Relaxed structures: Pbcn W2C(101) on C2/c Y2SiO5(10-1)

2 cells of W2C(101) on 1 of Y2SiO5(10-1), with [10-1] along [010]; the film is strained by +3.0% and −4.3% in the plane and +0.6% along its normal. The learned potential PET-MAD placed the film on the substrate, for up to three pairs of terminations. DFT then relaxed up to 6 Å on each side of the interface, with the rest of the substrate held and the rest of the film rigid, and the same atoms of each slab alone.

The interface (28 C, 80 O, 16 Si, 56 W and 32 Y atoms), relaxed in r2SCAN+rVV10:
212
Lattice="6.704 0 0 0 12.4875 0 0 0 46.08" pbc="T T F"
O 2.984 3.178 7.114
O 0.395 9.418 7.089
O 1.784 0.654 7.251
O 1.585 6.897 7.254
Y 1.71 4.808 7.814
Y 1.655 11.051 7.808
Si 2.59 1.858 7.964
O 6.327 4.35 8.044
Si 0.768 8.102 7.953
O 3.739 10.589 8.045
O 3.911 1.316 8.802
Y 5.967 2.315 8.758
O 6.143 7.563 8.78
Y 4.083 8.552 8.76
O 1.522 2.506 9.079
O 1.824 8.751 9.079
O 6.327 0.091 9.446
O 3.731 6.327 9.446
Y 5.83 5.545 9.85
Y 4.233 11.784 9.854
O 1.383 5.298 10.027
O 1.971 11.54 10.023
O 5.968 3.351 10.64
O 4.085 9.591 10.642
Si 2.751 5.924 10.687
Si 0.605 12.168 10.683
Y 1.646 3.095 11.217
Y 1.706 9.342 11.216
O 3.372 4.613 11.421
O 6.68 10.858 11.414
O 0.918 0.916 11.653
O 2.44 7.162 11.653
O 5.743 5.852 12.171
O 4.314 12.095 12.173
O 3.344 2.121 12.458
O 0.009 8.365 12.458
Y 5.062 3.652 12.649
Y 4.994 9.896 12.649
O 0.649 3.321 13.129
O 2.703 9.565 13.129
Si 3.963 0.807 13.2
Si 6.093 7.051 13.2
Y 0.849 1.166 13.872
O 5.29 1.431 13.944
Y 2.503 7.409 13.872
O 4.766 7.675 13.944
O 2.914 0.32 14.347
O 0.438 6.564 14.347
O 2.914 5.276 14.547
O 0.438 11.52 14.547
O 5.29 4.165 14.949
O 4.766 10.408 14.949
Y 0.849 4.43 15.021
Y 2.503 10.674 15.021
Si 3.963 4.789 15.693
Si 6.093 11.032 15.693
O 0.649 2.274 15.764
O 2.703 8.518 15.764
Y 5.062 1.943 16.244
Y 4.994 8.187 16.244
O 3.344 3.474 16.436
O 0.009 9.718 16.436
O 4.334 6.005 16.686
O 5.722 12.249 16.686
O 0.982 4.715 17.273
O 2.37 10.959 17.273
O 3.361 1.002 17.524
O 6.695 7.246 17.524
Y 1.642 2.533 17.715
Y 1.71 8.777 17.715
O 6.055 2.202 18.195
O 4.001 8.446 18.195
Si 0.611 5.932 18.267
Si 2.741 12.175 18.267
Y 5.855 0.046 18.938
Y 4.201 6.29 18.938
O 1.414 0.312 19.011
O 1.938 6.556 19.011
O 6.266 5.444 19.413
O 3.79 11.688 19.413
O 3.79 4.157 19.613
O 6.266 10.4 19.613
O 1.414 3.046 20.015
O 1.938 9.289 20.015
Y 5.855 3.311 20.088
Y 4.201 9.555 20.088
O 6.055 1.155 20.83
Si 2.741 3.669 20.759
O 4.001 7.399 20.83
Si 0.611 9.913 20.759
Y 1.642 0.824 21.311
Y 1.71 7.068 21.311
O 6.652 8.565 21.4
O 3.383 2.334 21.457
O 2.39 4.864 21.797
O 0.964 11.108 21.792
O 5.833 3.545 22.31
O 4.249 9.811 22.35
O 0.044 6.104 22.552
O 3.292 12.345 22.634
Y 5.066 1.378 22.741
Y 4.998 7.612 22.705
O 0.698 1.054 23.306
Si 6.101 4.796 23.27
O 2.709 7.316 23.327
Si 3.979 11.047 23.336
O 4.722 5.421 23.901
O 5.358 11.697 23.955
Y 2.452 5.264 24.107
Y 0.913 11.447 24.079
O 0.64 9.186 24.177
O 2.849 3.072 24.527
O 0.352 4.421 24.547
O 3.072 10.655 24.656
O 5.307 2.106 24.867
O 4.877 8.227 24.901
Y 0.85 2.223 25.153
Y 2.614 8.399 25.269
Si 6.338 8.72 25.348
Si 3.94 2.535 25.608
O 0.367 7.371 25.945
O 0.411 0.21 26.068
Y 5.188 5.8 26.132
O 3.098 6.405 26.098
O 3.307 1.144 26.204
O 6.239 10.081 26.245
Y 4.869 11.938 26.246
O 4.211 3.767 26.644
C 1.755 2.434 27.904
C 1.888 8.688 27.881
W 0.419 0.772 28.027
W 0.435 3.926 28.102
W 0.449 7.119 28.104
C 5.186 7.152 28.14
W 0.485 10.153 28.062
C 5.18 0.901 28.207
W 3.224 7.167 28.433
W 3.184 0.964 28.487
W 3.214 3.885 28.528
W 3.198 10.126 28.658
W 5.243 2.464 29.635
W 5.264 8.715 29.599
W 5.359 5.613 29.661
W 5.336 11.826 29.655
C 3.34 5.545 29.846
C 3.327 11.857 29.894
C 6.702 3.965 30.028
C 0.02 10.219 29.999
W 1.457 2.417 30.206
W 1.347 5.585 30.165
W 1.404 8.615 30.184
W 1.331 11.876 30.155
W 3.508 0.823 31.436
W 3.447 4.009 31.384
W 3.524 7.063 31.381
W 3.459 10.256 31.38
C 1.491 0.863 31.687
C 4.843 2.454 31.679
C 1.509 7.087 31.681
C 4.849 8.692 31.664
W 6.179 0.838 31.989
W 6.243 3.978 32.017
W 6.186 7.097 31.989
W 6.238 10.244 31.989
W 1.598 2.424 33.135
W 1.664 5.554 33.135
W 1.598 8.668 33.135
W 1.664 11.797 33.135
C 2.988 3.961 33.438
C 6.356 5.566 33.437
C 2.988 10.204 33.438
C 6.356 11.81 33.437
W 4.394 2.43 33.737
W 4.336 5.559 33.729
W 4.394 8.674 33.737
W 4.336 11.803 33.729
W 6.531 0.858 34.897
W 6.461 3.999 34.892
W 6.531 7.102 34.897
W 6.461 10.243 34.892
C 4.508 0.868 35.159
C 1.143 2.464 35.222
C 4.508 7.112 35.159
C 1.143 8.708 35.222
W 2.492 0.869 35.471
W 2.544 3.999 35.491
W 2.492 7.112 35.471
W 2.544 10.243 35.491
W 4.615 2.398 36.658
W 4.687 5.623 36.684
W 4.615 8.641 36.658
W 4.687 11.867 36.684
C 6.008 3.974 36.921
C 6.008 10.218 36.921
C 2.679 5.572 36.969
C 2.679 11.816 36.969
W 0.685 5.555 37.229
W 0.685 11.799 37.229
W 0.741 2.466 37.313
W 0.741 8.71 37.313
W 2.883 3.838 38.211
W 2.883 10.082 38.211
W 2.764 1.004 38.282
W 2.764 7.248 38.282
C 0.81 0.84 38.746
C 0.81 7.084 38.746
W 5.548 0.735 38.782
W 5.444 3.98 38.837
W 5.548 6.979 38.782
W 5.444 10.224 38.837
C 4.188 2.351 38.998
C 4.188 8.595 38.998

The strained slab of Pbcn W2C(101) alone (28 C and 56 W atoms), relaxed in r2SCAN+rVV10:
84
Lattice="6.704 0 0 0 12.4875 0 0 0 25.6" pbc="T T F"
C 1.859 2.356 7.129
C 1.859 8.6 7.129
W 0.599 3.951 7.424
W 0.599 10.195 7.424
W 0.466 0.81 7.487
C 5.194 0.843 7.491
W 0.466 7.054 7.487
C 5.194 7.087 7.491
W 3.252 1.007 7.941
W 3.252 7.25 7.941
W 3.155 3.807 8.054
W 3.155 10.051 8.054
W 5.303 2.488 8.944
W 5.303 8.731 8.944
W 5.339 5.593 8.998
W 5.339 11.836 8.998
C 0.027 3.992 9.331
C 3.341 5.567 9.262
C 0.027 10.236 9.331
C 3.341 11.811 9.262
W 1.341 5.637 9.541
W 1.341 11.881 9.541
W 1.425 2.396 9.555
W 1.425 8.64 9.555
W 3.526 0.846 10.773
W 3.481 4.005 10.757
W 3.526 7.09 10.773
W 3.481 10.249 10.757
C 4.879 2.456 11.015
C 4.879 8.7 11.015
C 1.509 0.863 11.061
C 1.509 7.107 11.061
W 6.279 3.992 11.34
W 6.279 10.236 11.34
W 6.191 0.838 11.358
W 6.191 7.082 11.358
W 1.625 2.425 12.502
W 1.692 5.555 12.502
W 1.625 8.669 12.502
W 1.692 11.799 12.502
C 3.015 3.962 12.806
C 6.383 5.567 12.804
C 3.015 10.205 12.806
C 6.383 11.811 12.804
W 4.421 2.431 13.105
W 4.363 5.561 13.096
W 4.421 8.675 13.105
W 4.363 11.804 13.096
W 6.558 0.859 14.264
W 6.488 4.001 14.259
W 6.558 7.103 14.264
W 6.488 10.244 14.259
C 4.535 0.869 14.527
C 4.535 7.113 14.527
C 1.17 2.466 14.59
C 1.17 8.709 14.59
W 2.519 0.87 14.839
W 2.519 7.113 14.839
W 2.571 4 14.858
W 2.571 10.244 14.858
W 4.643 2.399 16.026
W 4.643 8.643 16.026
W 4.714 5.624 16.051
W 4.714 11.868 16.051
C 6.035 3.975 16.288
C 2.706 5.573 16.337
C 6.035 10.219 16.288
C 2.706 11.817 16.337
W 0.712 5.556 16.597
W 0.712 11.8 16.597
W 0.768 2.467 16.681
W 0.768 8.711 16.681
W 2.791 1.005 17.649
W 2.91 3.84 17.579
W 2.791 7.249 17.649
W 2.91 10.083 17.579
W 5.575 0.736 18.149
C 0.837 0.841 18.113
W 5.575 6.98 18.149
C 0.837 7.085 18.113
W 5.471 3.981 18.205
W 5.471 10.225 18.205
C 4.215 2.352 18.366
C 4.215 8.596 18.366

The strained slab of Pbcn W2C(101) alone (28 C and 56 W atoms), relaxed in r2SCAN+rVV10:
84
Lattice="6.704 0 0 0 12.4875 0 0 0 25.6" pbc="T T F"
W 5.633 0.854 6.916
W 5.633 7.097 6.916
C 2.499 0.564 7.528
C 2.499 6.807 7.528
W 1.06 1.999 7.764
C 5.718 5.251 7.789
W 1.06 8.242 7.764
C 5.718 11.495 7.789
W 1.08 5.316 7.891
W 1.08 11.56 7.891
W 3.785 1.98 8.422
W 3.75 5.389 8.426
W 3.785 8.224 8.422
W 3.75 11.633 8.426
W 5.939 3.801 9.352
W 5.939 10.045 9.352
W 5.898 0.621 9.457
W 5.898 6.864 9.457
C 0.597 2.192 9.735
C 3.923 3.702 9.713
C 0.597 8.436 9.735
C 3.923 9.946 9.713
W 1.991 0.612 10.048
W 1.898 3.831 9.966
W 1.991 6.856 10.048
W 1.898 10.074 9.966
W 4.045 2.18 11.195
W 4.098 5.242 11.207
W 4.045 8.424 11.195
W 4.098 11.486 11.207
C 5.43 0.626 11.524
C 2.081 5.271 11.496
C 5.43 6.87 11.524
C 2.081 11.515 11.496
W 0.118 2.192 11.775
W 0.056 5.238 11.781
W 0.118 8.436 11.775
W 0.056 11.482 11.781
W 2.196 0.59 12.95
W 2.263 3.719 12.951
W 2.196 6.833 12.95
W 2.263 9.963 12.951
C 3.586 2.126 13.254
C 0.25 3.732 13.253
C 3.586 8.37 13.254
C 0.25 9.976 13.253
W 4.934 3.725 13.545
W 4.934 9.969 13.545
W 4.992 0.595 13.553
W 4.992 6.839 13.553
W 0.349 2.152 14.695
W 0.425 5.25 14.71
W 0.349 8.396 14.695
W 0.425 11.494 14.71
C 1.737 0.627 15.026
C 5.113 5.285 15.009
C 1.737 6.87 15.026
C 5.113 11.529 15.009
W 3.13 2.188 15.302
W 3.099 5.292 15.279
W 3.13 8.432 15.302
W 3.099 11.535 15.279
W 5.265 0.637 16.511
W 5.314 3.763 16.516
W 5.265 6.881 16.511
W 5.314 10.007 16.516
C 3.276 3.729 16.752
C 3.276 9.972 16.752
C 6.613 2.164 16.866
C 6.613 8.408 16.866
W 1.25 3.704 16.998
W 1.25 9.947 16.998
W 1.346 0.675 17.084
W 1.346 6.918 17.084
W 3.509 1.982 17.987
W 3.509 8.226 17.987
W 3.301 5.32 18.085
W 3.301 11.564 18.085
C 1.374 5.203 18.547
W 6.097 5.343 18.482
C 1.374 11.447 18.547
W 6.097 11.587 18.482
C 4.684 0.521 18.695
C 4.684 6.765 18.695

The interface (28 C, 80 O, 16 Si, 56 W and 32 Y atoms), relaxed in r2SCAN+rVV10:
212
Lattice="6.704 0 0 0 12.4875 0 0 0 46.08" pbc="T T F"
O 2.984 3.178 6.833
O 0.395 9.418 6.807
O 1.784 0.654 6.969
O 1.585 6.897 6.973
Y 1.71 4.808 7.532
Y 1.655 11.051 7.527
Si 2.59 1.858 7.683
Si 0.768 8.102 7.671
O 6.327 4.35 7.762
O 3.739 10.589 7.763
O 3.911 1.316 8.52
Y 5.967 2.315 8.477
O 6.143 7.563 8.498
Y 4.083 8.552 8.479
O 1.522 2.506 8.797
O 1.824 8.751 8.798
O 6.327 0.091 9.165
O 3.731 6.327 9.165
Y 5.83 5.545 9.568
Y 4.233 11.784 9.573
O 1.383 5.298 9.745
O 1.971 11.54 9.741
O 5.968 3.351 10.359
Si 2.751 5.924 10.405
O 4.085 9.591 10.36
Si 0.605 12.168 10.401
Y 1.646 3.095 10.935
Y 1.706 9.342 10.935
O 3.372 4.613 11.14
O 6.68 10.858 11.132
O 0.918 0.916 11.371
O 2.44 7.162 11.371
O 5.743 5.852 11.889
O 4.314 12.095 11.891
O 3.344 2.121 12.176
O 0.009 8.365 12.176
Y 5.062 3.652 12.367
Y 4.994 9.896 12.367
O 0.649 3.321 12.848
O 2.703 9.565 12.848
Si 3.963 0.807 12.919
Si 6.093 7.051 12.919
Y 0.849 1.166 13.59
Y 2.503 7.409 13.59
O 5.29 1.431 13.662
O 4.766 7.675 13.662
O 2.914 0.32 14.065
O 0.438 6.564 14.065
O 2.914 5.276 14.265
O 0.438 11.52 14.265
O 5.29 4.165 14.668
Y 0.849 4.43 14.74
O 4.766 10.408 14.668
Y 2.503 10.674 14.74
Si 3.963 4.789 15.411
Si 6.093 11.032 15.411
O 0.649 2.274 15.483
O 2.703 8.518 15.483
Y 5.062 1.943 15.963
Y 4.994 8.187 15.963
O 3.344 3.474 16.154
O 0.009 9.718 16.154
O 4.334 6.005 16.405
O 5.722 12.249 16.405
O 0.982 4.715 16.992
O 2.37 10.959 16.992
O 3.361 1.002 17.242
O 6.695 7.246 17.242
Y 1.642 2.533 17.433
Y 1.71 8.777 17.433
O 6.055 2.202 17.914
O 4.001 8.446 17.914
Si 0.611 5.932 17.985
Si 2.741 12.175 17.985
Y 5.855 0.046 18.657
O 1.414 0.312 18.729
Y 4.201 6.29 18.657
O 1.938 6.556 18.729
O 6.266 5.444 19.131
O 3.79 11.688 19.131
O 3.79 4.157 19.331
O 6.266 10.4 19.331
O 1.414 3.046 19.734
O 1.938 9.289 19.734
Y 5.855 3.311 19.806
Y 4.201 9.555 19.806
O 6.055 1.155 20.549
Si 2.741 3.669 20.478
O 4.001 7.399 20.549
Si 0.611 9.913 20.478
Y 1.642 0.824 21.029
Y 1.71 7.068 21.029
O 3.36 2.355 21.209
O 0.014 8.617 21.27
O 2.353 4.904 21.43
O 0.985 11.151 21.435
O 4.38 9.842 22.039
O 5.7 3.604 22.051
O 3.343 12.36 22.286
O 0.05 6.107 22.41
Y 5.06 1.412 22.496
Y 4.944 7.642 22.532
O 0.641 1.071 23.028
O 2.707 7.388 23.019
Si 3.948 11.04 23.029
Si 6.05 4.791 23.086
Y 0.811 11.308 23.646
Y 2.396 5.171 23.652
O 4.695 5.445 23.753
O 5.263 11.67 23.79
O 2.873 10.498 24.116
O 2.884 2.981 24.223
O 0.362 4.237 24.238
O 0.448 9.354 24.74
O 5.282 1.938 24.806
Y 0.875 2.128 24.948
O 4.815 8.137 24.865
Y 2.518 8.454 25.101
Si 3.921 2.608 25.418
O 2.35 6.253 25.493
O 0.676 12.418 25.515
Si 6.002 8.846 25.772
Y 4.84 6.011 26.064
Y 5.128 12.268 26.073
O 3.209 1.333 26.182
O 4.125 3.917 26.326
O 6.668 7.557 26.578
O 5.452 10.091 26.668
W 1.473 12.21 27.322
W 1.566 6.143 27.363
W 3.652 10.371 28.312
W 3.375 1.083 28.378
W 3.663 4.231 28.42
C 1.616 4.355 28.351
W 3.474 7.425 28.428
C 1.641 10.498 28.399
C 4.954 5.948 28.486
C 4.915 12.207 28.487
W 6.515 1.04 28.87
W 6.441 7.379 28.871
W 6.351 10.651 28.946
W 6.369 4.433 29
W 1.892 2.973 30.019
W 1.813 5.83 30.101
W 1.892 9.211 30.087
W 1.799 12.053 30.101
C 6.561 2.732 30.237
C 6.57 8.996 30.269
C 3.13 1.23 30.385
C 3.141 7.465 30.407
W 4.535 2.788 30.608
W 4.598 5.916 30.62
W 4.541 9.021 30.628
W 4.564 12.128 30.598
W 6.64 1.227 31.771
W 6.696 4.282 31.784
W 6.651 7.474 31.781
W 6.688 10.532 31.804
C 4.683 4.303 32.077
C 1.316 5.902 32.121
C 4.677 10.555 32.074
C 1.312 12.151 32.117
W 2.711 1.219 32.39
W 2.668 4.298 32.376
W 2.717 7.453 32.422
W 2.669 10.544 32.385
W 4.862 2.759 33.548
W 4.795 5.873 33.547
W 4.862 9.003 33.548
W 4.795 12.117 33.547
C 2.849 2.772 33.85
C 2.849 9.015 33.85
C 6.186 1.166 33.851
C 6.186 7.41 33.851
W 0.829 2.765 34.141
W 0.829 9.009 34.141
W 0.888 5.879 34.15
W 0.888 12.123 34.15
W 2.949 1.192 35.292
W 3.025 4.29 35.307
W 2.949 7.436 35.292
W 3.025 10.534 35.307
C 1.009 4.325 35.605
C 4.336 5.91 35.623
C 1.009 10.569 35.605
C 4.336 12.154 35.623
W 5.729 1.228 35.898
W 5.698 4.331 35.876
W 5.729 7.471 35.898
W 5.698 10.575 35.876
W 1.21 2.803 37.113
W 1.16 5.921 37.108
W 1.21 9.046 37.113
W 1.16 12.165 37.108
C 5.875 2.768 37.349
C 5.875 9.012 37.349
C 2.508 1.204 37.463
C 2.508 7.448 37.463
W 3.849 2.743 37.595
W 3.849 8.987 37.595
W 3.945 5.958 37.681
W 3.945 12.202 37.681
W 6.108 1.022 38.584
W 6.108 7.266 38.584
W 5.9 4.36 38.682
W 5.9 10.604 38.682
C 3.973 4.242 39.144
W 1.992 4.383 39.079
C 3.973 10.486 39.144
W 1.992 10.627 39.079
C 0.579 5.804 39.292
C 0.579 12.048 39.292
